Relaxed structures: Fm-3m Au(111) on I41/a BaAu2O4(110)

12 cells of Au(111) on 2 of BaAu2O4(110), with [01-1] along [1-10]; the film is strained by +4.2% and +2.1% in the plane and −4.1% along its normal. The learned potential PET-MAD placed the film on the substrate, for up to three pairs of terminations. DFT then relaxed up to 6 Å on each side of the interface, with the rest of the substrate held and the rest of the film rigid, and the same atoms of each slab alone.

The interface (Au92Ba16O64), relaxed in r2SCAN+rVV10:
172
Lattice="6.0173 6.8096 0 -7.7062 6.8096 0 0 0 43.2" pbc="T T F"
Au -3.743 5.536 7.386
Au 3.119 5.536 7.386
O -2.94 7.416 7.489
O 3.922 7.416 7.489
O -3.2 3.666 7.618
O -4.045 10.476 7.618
Ba -0.747 3.21 8.016
Ba -1.591 10.02 8.016
O -5.35 4.972 8.493
O 1.512 4.972 8.493
O -0.913 5.922 8.669
O -1.758 12.731 8.669
Au -6.052 6.715 9.245
Au 0.81 6.715 9.245
Au -2.561 6.786 9.393
Au 4.301 6.786 9.393
O 0.833 1.652 9.799
O -0.011 8.461 9.799
O -4.341 7.506 10.017
O 2.521 7.506 10.017
Ba 2.927 3.365 10.268
Ba 2.083 10.174 10.268
O -1.134 3.297 10.736
O -1.978 10.106 10.736
O -2.459 5.716 11.101
O 4.402 5.716 11.101
Au -0.221 1.679 11.515
Au -1.065 8.489 11.515
Au -0.637 5.074 11.56
Au -1.482 11.883 11.56
O 1.195 4.465 12.095
O 0.35 11.274 12.095
O -6.995 6.878 12.288
O -0.133 6.878 12.288
Ba -4.275 6.81 12.661
Ba 2.586 6.81 12.661
O -4.699 9.487 13.046
O 2.162 9.487 13.046
O -1.312 1.673 13.207
O -2.156 8.483 13.207
Au -2.138 3.405 13.796
Au 1.293 3.405 13.796
Au -2.982 10.214 13.796
Au 0.449 10.214 13.796
O -2.964 5.136 14.386
O 3.898 5.136 14.386
O -0.42 4.132 14.547
O -1.265 10.942 14.547
Ba 0 0 14.932
Ba -0.844 6.81 14.932
O -4.997 6.718 15.318
O 1.865 6.718 15.318
O 1.4 2.309 15.479
O 0.555 9.119 15.479
Au -4.064 5.107 16.068
Au 2.798 5.107 16.068
Au -4.486 8.512 16.068
Au 2.375 8.512 16.068
O -2.666 7.905 16.658
O 4.195 7.905 16.658
O -3.132 3.496 16.819
O -3.976 10.306 16.819
Ba -0.422 3.405 17.204
Ba -1.267 10.214 17.204
O -0.846 6.082 17.59
O -1.691 12.892 17.59
O -5.165 5.078 17.75
O 1.697 5.078 17.75
Au -5.991 6.81 18.34
Au -2.56 6.81 18.34
Au 0.871 6.81 18.34
Au 4.302 6.81 18.34
O 0.889 1.731 18.93
O 0.045 8.541 18.93
O -4.273 7.537 19.09
O 2.588 7.537 19.09
Ba -4.699 10.205 19.483
Ba 2.16 10.208 19.497
O -1.996 10.147 19.846
O -1.151 3.32 19.86
O -2.465 5.72 20.027
O 4.406 5.728 20.024
Au -0.217 1.714 20.596
Au -0.643 5.111 20.589
Au -1.077 8.535 20.577
Au -1.482 11.93 20.593
O 1.18 4.528 21.18
O 0.327 11.311 21.18
O -6.98 6.914 21.337
O -0.127 6.921 21.288
Ba 2.567 6.836 21.761
Ba -4.286 6.727 21.858
O -4.74 9.45 22.133
O -1.36 1.682 22.239
O -2.209 8.504 22.233
O 2.118 9.552 22.248
Au 1.256 3.409 22.85
Au -3.038 10.22 22.891
Au 0.383 10.325 22.933
Au -2.135 3.401 22.974
O 3.826 5.102 23.492
O -0.404 4.196 23.594
O -1.348 11.036 23.582
O -2.898 5.02 23.794
Ba -0.844 6.894 23.785
Ba 5.946 6.822 23.868
O 1.699 6.848 24.339
O 1.379 2.176 24.382
O -5.12 6.516 24.451
O 0.454 9.312 24.626
Au -4.183 8.329 25.011
Au 2.365 4.986 25.089
Au 2.44 8.739 25.29
Au -2.842 4.542 25.897
Au -0.097 4.764 26.35
Au -0.723 9.727 26.416
Au -1.225 2.252 26.532
Au -5.024 6.082 26.51
Au -3.491 10.395 26.527
Au 1.493 2.543 26.557
Au -2.344 7.354 26.698
Au 3.542 6.656 26.833
Au -1.601 12.384 26.806
Au 0.641 7.269 26.859
Au -3.021 4.242 28.595
Au -6.944 7.596 28.723
Au -1.987 9.323 28.825
Au 0.129 11.61 28.843
Au -0.14 3.541 28.881
Au 1.786 5.766 28.876
Au -1.081 6.369 28.895
Au -4.055 7.008 28.919
Au 0.945 8.944 28.909
Au -4.97 9.779 28.908
Au 4.625 5.27 28.993
Au 3.754 8.285 28.982
Au 1.116 2.495 31.16
Au -1.814 3.062 31.16
Au 3.121 4.764 31.16
Au 0.192 5.332 31.16
Au -2.737 5.899 31.16
Au -5.667 6.467 31.16
Au 5.127 7.034 31.16
Au 2.198 7.602 31.16
Au -0.732 8.169 31.16
Au -3.661 8.737 31.16
Au 1.274 10.439 31.16
Au -1.655 11.007 31.16
Au -0.524 1.92 33.43
Au 1.482 4.19 33.43
Au -1.447 4.757 33.43
Au -4.377 5.325 33.43
Au 3.488 6.46 33.43
Au 0.558 7.027 33.43
Au -2.371 7.595 33.43
Au -5.301 8.162 33.43
Au 2.564 9.297 33.43
Au -0.365 9.865 33.43
Au -3.295 10.432 33.43
Au -1.289 12.702 33.43
Au -0.156 3.619 35.745
Au -3.085 4.186 35.745
Au 1.85 5.889 35.745
Au -1.079 6.456 35.745
Au -4.009 7.024 35.745
Au -6.938 7.591 35.745
Au 3.856 8.159 35.745
Au 0.926 8.726 35.745
Au -2.003 9.294 35.745
Au -4.933 9.861 35.745
Au 0.003 11.563 35.745
Au -2.927 12.131 35.745

The strained slab of Fm-3m Au(111) alone (Au60), relaxed in r2SCAN+rVV10:
60
Lattice="6.0173 6.8096 0 -7.7062 6.8096 0 0 0 22.4" pbc="T T F"
Au -0.569 1.948 6.646
Au 1.436 4.218 6.646
Au -1.493 4.786 6.646
Au -4.423 5.353 6.646
Au 3.442 6.488 6.646
Au 0.513 7.056 6.646
Au -2.417 7.623 6.646
Au -5.346 8.19 6.646
Au 2.518 9.325 6.646
Au -0.411 9.893 6.646
Au -3.34 10.46 6.646
Au -1.335 12.73 6.646
Au -0.193 3.635 8.927
Au -3.122 4.202 8.927
Au 1.813 5.905 8.927
Au -1.117 6.472 8.927
Au -4.046 7.04 8.927
Au -6.975 7.607 8.927
Au 3.819 8.175 8.927
Au 0.889 8.742 8.927
Au -2.04 9.309 8.927
Au -4.97 9.877 8.927
Au -0.034 11.579 8.927
Au -2.964 12.147 8.927
Au 1.091 2.499 11.197
Au -1.839 3.067 11.197
Au 3.096 4.769 11.197
Au 0.167 5.337 11.197
Au -2.763 5.904 11.197
Au -5.692 6.472 11.197
Au 5.102 7.039 11.197
Au 2.173 7.607 11.197
Au -0.757 8.174 11.197
Au -3.686 8.742 11.197
Au 1.249 10.444 11.197
Au -1.68 11.011 11.197
Au -0.549 1.925 13.468
Au 1.457 4.195 13.468
Au -1.473 4.762 13.468
Au -4.402 5.33 13.468
Au 3.463 6.465 13.468
Au 0.533 7.032 13.468
Au -2.396 7.599 13.468
Au -5.326 8.167 13.468
Au 2.539 9.302 13.468
Au -0.39 9.869 13.468
Au -3.32 10.437 13.468
Au -1.314 12.707 13.468
Au -0.181 3.624 15.783
Au -3.11 4.191 15.783
Au 1.825 5.894 15.783
Au -1.105 6.461 15.783
Au -4.034 7.029 15.783
Au -6.963 7.596 15.783
Au 3.831 8.164 15.783
Au 0.901 8.731 15.783
Au -2.028 9.298 15.783
Au -4.958 9.866 15.783
Au -0.022 11.568 15.783
Au -2.952 12.136 15.783
